Relaxed surfaces of AgMnF5 (C2/c)

Miller indices refer to the conventional cell with roughly a = 7.5 Å, b = 8.0 Å, c = 7.8 Å, beta = 116.6°. A slab's termination, or an adsorbate's site, needn't be the most stable one. Unless it was free, the lattice is the bulk crystal's, which may come from another functional.

A (10-1) slab with N added as an adsorbate (6 Ag, 30 F, 6 Mn and 1 N atoms, net moment 15 μB), relaxed in RPBE with the first 27 atoms held:
43
Lattice="8.1284 0 0 0 8.2679 0 0 0 24.4446" pbc="T T F"
F 7.206 4.301 6.032
F 0.584 8.2 6.662
F 4.77 4.128 6.963
F 2.307 1.777 7.087
F 2.383 6.47 7.199
F 6.509 2.281 7.532
Ag 2.378 4.116 7.486
Ag 6.437 8.225 7.52
Mn 2.21 8.265 7.478
Mn 6.473 4.121 7.613
F 6.38 5.935 7.901
F 3.965 0.053 8.021
F 0.048 4.102 8.43
F 1.487 0.047 9.218
F 5.739 3.847 9.503
F 3.086 4.004 9.912
F 7.014 0.065 10.123
F 4.626 5.951 10.692
F 0.49 6.437 10.901
Mn 0.523 0 10.972
Ag 4.587 0 10.972
F 0.556 1.831 11.043
Ag 0.523 4.134 10.972
Mn 4.587 4.134 10.972
F 4.549 2.317 11.252
F 2.161 8.203 11.822
F 6.088 4.264 12.033
F 3.435 4.411 12.444
F 7.853 8.226 12.559
F 0.89 4.226 13.381
F 2.616 2.376 14.038
F 5.018 0.027 14.275
Mn 2.529 4.193 14.29
F 2.551 6.03 14.319
Ag 2.174 0.089 14.35
Ag 6.538 4.219 14.499
F 6.671 1.844 14.892
F 6.704 6.558 15.014
F 4.179 4.164 15.057
Mn 6.481 0.079 15.343
F 0.169 0.106 15.648
F 1.689 4.064 15.819
N 5.905 0.122 16.743

A (10-1) slab (6 Ag, 30 F and 6 Mn atoms, net moment 18 μB), relaxed in RPBE with the first 27 atoms held:
42
Lattice="8.1284 0 0 0 8.2679 0 0 0 24.4446" pbc="T T F"
F 7.206 4.301 6.032
F 0.584 8.2 6.662
F 4.77 4.128 6.963
F 2.307 1.777 7.087
F 2.383 6.47 7.199
F 6.509 2.281 7.532
Ag 2.378 4.116 7.486
Ag 6.437 8.225 7.52
Mn 2.21 8.265 7.478
Mn 6.473 4.121 7.613
F 6.38 5.935 7.901
F 3.965 0.053 8.021
F 0.048 4.102 8.43
F 1.487 0.047 9.218
F 5.739 3.847 9.503
F 3.086 4.004 9.912
F 7.014 0.065 10.123
F 4.626 5.951 10.692
F 0.49 6.437 10.901
Mn 0.523 0 10.972
Ag 4.587 0 10.972
F 0.556 1.831 11.043
Ag 0.523 4.134 10.972
Mn 4.587 4.134 10.972
F 4.549 2.317 11.252
F 2.161 8.203 11.822
F 6.088 4.264 12.033
F 3.436 4.42 12.442
F 7.69 8.222 12.72
F 0.997 4.176 13.514
F 5.21 8.235 13.923
F 2.788 2.342 14.05
Mn 2.7 4.158 14.331
Ag 2.739 0.054 14.428
F 2.668 5.998 14.401
Mn 6.966 0.006 14.466
Ag 6.796 4.153 14.458
F 6.809 1.803 14.752
F 6.855 6.492 14.848
F 4.402 4.149 14.982
F 0.467 0.057 15.278
F 1.967 3.987 15.914

A (10-1) slab with C added as an adsorbate (6 Ag, 1 C, 30 F and 6 Mn atoms, net moment 14.1 μB), relaxed in RPBE with the first 27 atoms held:
43
Lattice="8.1284 0 0 0 8.2679 0 0 0 24.4446" pbc="T T F"
F 7.206 4.301 6.032
F 0.584 8.2 6.662
F 4.77 4.128 6.963
F 2.307 1.777 7.087
F 2.383 6.47 7.199
F 6.509 2.281 7.532
Ag 2.378 4.116 7.486
Ag 6.437 8.225 7.52
Mn 2.21 8.265 7.478
Mn 6.473 4.121 7.613
F 6.38 5.935 7.901
F 3.965 0.053 8.021
F 0.048 4.102 8.43
F 1.487 0.047 9.218
F 5.739 3.847 9.503
F 3.086 4.004 9.912
F 7.014 0.065 10.123
F 4.626 5.951 10.692
F 0.49 6.437 10.901
Mn 0.523 0 10.972
Ag 4.587 0 10.972
F 0.556 1.831 11.043
Ag 0.523 4.134 10.972
Mn 4.587 4.134 10.972
F 4.549 2.317 11.252
F 2.161 8.203 11.822
F 6.088 4.264 12.033
F 3.435 4.413 12.445
F 7.851 8.224 12.566
F 0.904 4.223 13.399
F 2.636 2.368 14.048
F 5.032 0.021 14.201
Mn 2.549 4.187 14.296
F 2.565 6.026 14.346
Ag 2.17 0.081 14.365
Ag 6.567 4.223 14.485
F 6.736 1.857 14.794
F 4.209 4.16 15.046
F 6.761 6.549 14.974
Mn 6.547 0.083 15.177
F 0.203 0.121 15.662
F 1.724 4.049 15.833
C 5.934 0.15 16.646

A (10-1) slab with C added as an adsorbate (6 Ag, 1 C, 30 F and 6 Mn atoms, net moment 18 μB), relaxed in RPBE with the first 27 atoms held:
43
Lattice="8.1284 0 0 0 8.2679 0 0 0 24.4446" pbc="T T F"
F 7.206 4.301 6.032
F 0.584 8.2 6.662
F 4.77 4.128 6.963
F 2.307 1.777 7.087
F 2.383 6.47 7.199
F 6.509 2.281 7.532
Ag 2.378 4.116 7.486
Ag 6.437 8.225 7.52
Mn 2.21 8.265 7.478
Mn 6.473 4.121 7.613
F 6.38 5.935 7.901
F 3.965 0.053 8.021
F 0.048 4.102 8.43
F 1.487 0.047 9.218
F 5.739 3.847 9.503
F 3.086 4.004 9.912
F 7.014 0.065 10.123
F 4.626 5.951 10.692
F 0.49 6.437 10.901
Mn 0.523 0 10.972
Ag 4.587 0 10.972
F 0.556 1.831 11.043
Ag 0.523 4.134 10.972
Mn 4.587 4.134 10.972
F 4.549 2.317 11.252
F 2.161 8.203 11.822
F 6.088 4.264 12.033
F 3.471 4.461 12.552
F 7.727 8.177 12.657
F 1.161 3.792 13.512
Mn 2.848 3.395 14.084
F 5.248 7.811 14.095
Ag 6.923 3.439 14.258
Ag 2.885 7.978 14.297
F 4.523 2.833 14.357
Mn 7.075 7.698 14.527
F 6.885 5.874 14.676
F 2.194 1.974 14.998
F 7.051 1.182 15.099
F 0.702 7.517 15.108
C 2.855 4.545 15.501
F 3.933 4.981 16.116
F 1.778 4.91 16.153

A (001) slab (8 Ag, 40 F and 8 Mn atoms, net moment 24 μB), relaxed in r2SCAN:
56
Lattice="7.8481 0 0 0 7.6119 0 0 0 27.3954" pbc="T T F"
F 3.623 6.78 7.326
F 0.281 5.497 8.001
F 4.16 1.579 8.122
F 1.781 3.453 8.384
F 6.096 4.032 8.592
Ag 3.92 3.806 8.699
F 5.723 7.249 8.698
Mn 0.051 3.87 8.761
Mn 3.946 7.559 8.832
Ag 0.046 7.56 8.876
F 2.201 0.291 9.147
F 7.667 2.18 9.483
F 3.761 5.929 9.706
F 4.368 0.716 10.595
F 0.377 4.687 10.614
F 3.713 3.238 11.076
F 7.606 7.122 11.313
F 2.154 1.371 11.813
F 6.081 5.169 11.909
Ag 7.816 1.827 11.959
Ag 3.886 5.597 12.028
Mn 3.893 1.736 12.063
Mn 7.822 5.545 12.172
F 5.628 2.123 12.31
F 1.706 5.92 12.436
F 4.066 0.256 13.082
F 0.179 3.97 13.063
F 3.403 2.735 13.579
F 7.328 6.37 13.817
F 0.142 1.238 14.313
F 4.103 5.136 14.332
F 5.63 3.186 14.96
F 1.704 6.983 15.085
Mn 3.898 3.56 15.223
Mn 7.817 7.369 15.333
Ag 7.81 3.508 15.368
Ag 3.892 7.279 15.436
F 2.157 3.937 15.486
F 6.078 0.122 15.582
F 3.682 1.983 16.082
F 7.637 5.867 16.319
F 0.444 0.777 16.801
F 4.301 4.418 16.782
F 7.685 3.177 17.69
F 3.743 6.926 17.912
F 6.125 1.203 18.249
Ag 3.97 1.545 18.519
Mn 0.022 1.546 18.564
Mn 3.975 5.236 18.634
F 1.799 1.856 18.698
Ag 7.844 5.3 18.696
F 2.172 5.073 18.803
F 5.705 5.652 19.011
F 0.236 7.526 19.273
F 4.205 3.608 19.394
F 7.547 2.325 20.07

A (201) slab (10 Ag, 50 F and 10 Mn atoms, net moment 30 μB), relaxed in r2SCAN with the first 31 atoms held:
70
Lattice="7.8481 0 0 3.924 9.802 0 0 0 29.17" pbc="T T F"
F 8.079 5.753 11.878
F 4.354 1.738 12.062
F 4.155 7.525 12.246
F 5.669 3.905 12.604
Mn 3.924 3.476 12.693
Ag 7.848 3.476 12.693
F 2.179 3.047 12.782
F 7.617 9.229 13.14
F 3.495 5.214 13.324
F 7.617 1.2 13.507
F 10.027 7.381 13.866
F 5.669 6.524 14.043
Mn 3.924 6.952 13.954
Ag 7.848 6.952 13.954
F 4.155 2.903 14.401
F 4.354 8.691 14.585
F 8.079 4.676 14.769
F 1.745 1.056 15.127
Ag 3.924 0.627 15.216
Mn 7.848 0.627 15.216
F 6.103 0.198 15.304
F 3.693 6.379 15.663
F 7.419 2.365 15.846
F 7.617 8.152 16.03
F 6.103 4.532 16.388
Ag 3.924 4.103 16.477
Mn 7.848 4.103 16.477
F 1.745 3.674 16.566
F 0.231 0.054 16.924
F 8.278 5.841 17.108
F 4.155 1.826 17.292
F 7.623 3.14 7.208
F 7.724 6.969 8.527
F 1.534 2.247 8.832
Mn 7.636 2.833 8.921
Ag 3.669 2.621 9.02
F 5.814 3.065 9.007
F 8.235 4.647 9.566
F 4.265 0.502 9.753
Mn 7.903 6.35 10.134
F 9.674 6.75 10.122
F 6.13 5.972 10.222
Ag 3.964 6.264 10.216
F 7.577 2.155 10.666
F 7.462 8.067 10.882
F 3.672 4.028 10.982
F 2.235 0.426 11.28
Mn 7.9 9.782 11.429
Ag 3.983 9.775 11.46
F 9.639 9.363 11.596
F 9.619 8.024 17.599
Mn 7.877 7.608 17.749
F 6.13 7.186 17.865
Ag 3.931 7.57 17.873
F 7.609 3.538 18.181
F 7.443 9.34 18.308
F 3.76 5.283 18.373
F 2.168 1.636 18.891
Mn 3.929 1.264 19.036
Ag 7.842 1.293 18.951
F 5.693 0.847 19.096
F 8.142 7.073 19.418
F 4.307 2.978 19.574
F 2.08 4.366 20.102
F 5.635 5.1 20.139
Mn 3.84 4.812 20.192
Ag 7.809 4.911 20.16
F 3.514 6.489 20.515
F 3.703 0.684 20.646
F 3.923 4.31 21.838
